Relaxed crystal structures

MgMnInS4 (Imma), relaxed in r2SCAN:
{"group": "Imma", "cell": {"a": 7.478, "b": 7.603, "c": 10.345}, "sites": [["Mg", "4e", 0, 0.25, 0.626], ["Mn", "4c", 0.25, 0.25, 0.25], ["In", "4a", 0, 0, 0], ["S", "8h", 0, 0.026, 0.2501], ["S", "8i", 0.2387, 0.25, 0.0163]]}

LiMgMn2S4 (P1), relaxed in r2SCAN:
{"group": "P1", "cell": {"a": 5.335, "b": 5.793, "c": 6.593, "alpha": 116.02, "beta": 111.09, "gamma": 90.1}, "sites": [["Li", "1a", 0, 0, 0], ["Mg", "1a", 0.2445, 0.748, 0.4927], ["Mn", "1a", 0.4931, 0.4976, 0.9909], ["Mn", "1a", 0.7531, 0.2502, 0.4976], ["S", "1a", 0.1221, 0.1438, 0.7481], ["S", "1a", 0.3911, 0.8771, 0.2375], ["S", "1a", 0.6237, 0.6194, 0.7454], ["S", "1a", 0.8525, 0.3833, 0.2484]]}

LiMgMnH6 (I-4m2), relaxed in r2SCAN:
{"group": "I-4m2", "cell": {"a": 4.744, "c": 6.216}, "sites": [["Li", "2a", 0, 0, 0], ["Mg", "2b", 0, 0, 0.5], ["Mn", "2c", 0, 0.5, 0.25], ["H", "4f", 0, 0.5, 0.5094], ["H", "8h", 0.239, 0.739, 0.25]]}

LiMg3Mn2H12 (P-4m2), relaxed in r2SCAN:
{"group": "P-4m2", "cell": {"a": 4.596, "c": 6.53}, "sites": [["Li", "1a", 0, 0, 0], ["Mg", "1b", 0.5, 0.5, 0], ["Mg", "1c", 0.5, 0.5, 0.5], ["Mg", "1d", 0, 0, 0.5], ["Mn", "2g", 0, 0.5, 0.2552], ["H", "2g", 0, 0.5, 0.0088], ["H", "2g", 0, 0.5, 0.4995], ["H", "8l", 0.2494, 0.2567, 0.2598]]}

LiMg3Mn2H12 (R-3m), relaxed in r2SCAN:
{"group": "R-3m", "cell": {"a": 9.253, "c": 11.188}, "sites": [["Li", "6c", 0, 0, 0.2516], ["Mg", "18h", 0.1603, 0.8397, 0.0847], ["Mn", "3a", 0, 0, 0], ["Mn", "9e", 0.5, 0, 0], ["H", "18h", 0.0839, 0.9161, 0.9217], ["H", "18h", 0.0862, 0.9138, 0.4188], ["H", "36i", 0.0031, 0.2542, 0.2512]]}

LiMgMn2S4 (Imma), relaxed in r2SCAN:
{"group": "Imma", "cell": {"a": 7.28, "b": 7.123, "c": 10.471}, "sites": [["Mn", "4a", 0, 0, 0], ["Li", "4b", 0, 0, 0.5], ["Mn", "4c", 0.25, 0.25, 0.25], ["Mg", "4d", 0.25, 0.25, 0.75], ["S", "8h", 0, 0.0025, 0.2547], ["S", "8i", 0.2248, 0.25, -0.0004]]}

LiMgMn2Te4 (I-4), relaxed in r2SCAN:
{"group": "I-4", "cell": {"a": 6.359, "c": 12.513}, "sites": [["Mn", "2a", 0, 0, 0], ["Li", "2b", 0, 0, 0.5], ["Mn", "2c", 0, 0.5, 0.25], ["Mg", "2d", 0, 0.5, 0.75], ["Te", "8g", 0.2386, 0.2525, 0.1235]]}

LiMgMn2Te4 (I-4), relaxed in r2SCANh:
{"group": "I-4", "cell": {"a": 6.385, "c": 12.499}, "sites": [["Mn", "2a", 0, 0, 0], ["Li", "2b", 0, 0, 0.5], ["Mn", "2c", 0, 0.5, 0.25], ["Mg", "2d", 0, 0.5, 0.75], ["Te", "8g", 0.2413, 0.2523, 0.1236]]}

LiMg2Mn2Te5 (C2), relaxed in r2SCAN:
{"group": "C2", "cell": {"a": 14.23, "b": 6.369, "c": 9.979, "beta": 134.8}, "sites": [["Li", "2a", 0, 0, 0], ["Mn", "4c", 0.2003, 0.0119, 0.8027], ["Mg", "4c", 0.3999, 0.0028, 0.6016], ["Te", "4c", 0.1079, 0.2563, 0.91], ["Te", "4c", 0.2986, 0.2514, 0.7045], ["Te", "2b", 0, 0.7711, 0.5]]}

LiMg5Mn2Se8 (I-4m2), relaxed in r2SCAN:
{"group": "I-4m2", "cell": {"a": 8.293, "c": 11.913}, "sites": [["Li", "2a", 0, 0, 0], ["Mg", "2b", 0, 0, 0.5], ["Mn", "4f", 0, 0.5, -0.0025], ["Mg", "8h", 0.2531, 0.7531, 0.25], ["Se", "8i", 0.2541, 0, 0.1213], ["Se", "8i", 0.2535, 0, 0.624]]}

LiMg3Mn2Te6 (P1), relaxed in r2SCAN:
{"group": "P1", "cell": {"a": 7.8, "b": 7.823, "c": 7.779, "alpha": 99.27, "beta": 109.17, "gamma": 60.09}, "sites": [["Mn", "1a", 0, 0, 0], ["Mn", "1a", 0.8376, 0.3275, 0.4934], ["Mg", "1a", 0.6763, 0.6624, 0.0024], ["Li", "1a", 0.511, -0.0055, 0.5004], ["Mg", "1a", 0.3489, 0.3277, 0.0048], ["Mg", "1a", 0.169, 0.6663, 0.4956], ["Te", "1a", 0.124, 0.0077, 0.368], ["Te", "1a", 0.9671, 0.3214, 0.8673], ["Te", "1a", 0.7978, 0.6549, 0.3795], ["Te", "1a", 0.6386, -0.0049, 0.875], ["Te", "1a", 0.4731, 0.3285, 0.3827], ["Te", "1a", 0.2909, 0.6737, 0.8774]]}

LiMg3Mn2Te6 (P-4m2), relaxed in r2SCAN:
{"group": "P-4m2", "cell": {"a": 4.453, "c": 19.651}, "sites": [["Li", "1a", 0, 0, 0], ["Mn", "2f", 0.5, 0.5, 0.1625], ["Mg", "2e", 0, 0, 0.3301], ["Mg", "1c", 0.5, 0.5, 0.5], ["Te", "2g", 0, 0.5, 0.0858], ["Te", "2g", 0, 0.5, 0.7555], ["Te", "2g", 0, 0.5, 0.415]]}

LiMg3Mn2Te6 (P1), relaxed in r2SCAN:
{"group": "P1", "cell": {"a": 7.793, "b": 7.782, "c": 7.402, "alpha": 89.8, "beta": 90.33, "gamma": 119.71}, "sites": [["Mn", "1a", 0, 0, 0], ["Li", "1a", 0.3324, 0.6679, 0.0067], ["Mg", "1a", 0.6659, 0.3335, 0.0021], ["Mn", "1a", 0.3302, -0.0016, 0.507], ["Mg", "1a", 0.6637, 0.67, 0.508], ["Mg", "1a", 0.0035, 0.3379, 0.5083], ["Te", "1a", 0.0053, 0.0007, 0.3698], ["Te", "1a", 0.3312, 0.6766, 0.3785], ["Te", "1a", 0.6575, 0.3266, 0.3827], ["Te", "1a", 0.3227, 0.0009, 0.8712], ["Te", "1a", 0.6727, 0.6773, 0.8845], ["Te", "1a", 0.0027, 0.3281, 0.8849]]}

LiMg3Mn2Te6 (P1), relaxed in r2SCAN:
{"group": "P1", "cell": {"a": 15.963, "b": 7.947, "c": 7.977, "alpha": 100.63, "beta": 112.22, "gamma": 59.71}, "sites": [["Mn", "1a", 0.0157, 0, 0.9686], ["Mn", "1a", 0.4969, 0.0109, 0.0212], ["Mn", "1a", 0.4164, 0.3379, 0.5031], ["Mn", "1a", 0.8979, 0.3388, 0.4984], ["Li", "1a", 0.2848, 0.0048, 0.5192], ["Li", "1a", 0.7351, -0.0082, 0.4368], ["Mg", "1a", 0.344, 0.6661, 0.0058], ["Mg", "1a", 0.8384, 0.6439, 0.0248], ["Mg", "1a", 0.1766, 0.3325, 0.0006], ["Mg", "1a", 0.6603, 0.3674, 0.0392], ["Mg", "1a", 0.0804, 0.6362, 0.488], ["Mg", "1a", 0.5699, 0.6823, 0.5094], ["Te", "1a", 0.003, 0.0016, 0.3094], ["Te", "1a", 0.5575, 0.0051, 0.3918], ["Te", "1a", 0.484, 0.3234, 0.8801], ["Te", "1a", 0.9813, 0.3416, 0.8702], ["Te", "1a", 0.3876, 0.6647, 0.3757], ["Te", "1a", 0.894, 0.6461, 0.3947], ["Te", "1a", 0.3138, 0.001, 0.8736], ["Te", "1a", 0.843, 0.0054, 0.9915], ["Te", "1a", 0.2308, 0.3375, 0.3714], ["Te", "1a", 0.7186, 0.3411, 0.4101], ["Te", "1a", 0.1511, 0.6672, 0.8635], ["Te", "1a", 0.6412, 0.684, 0.8929]]}
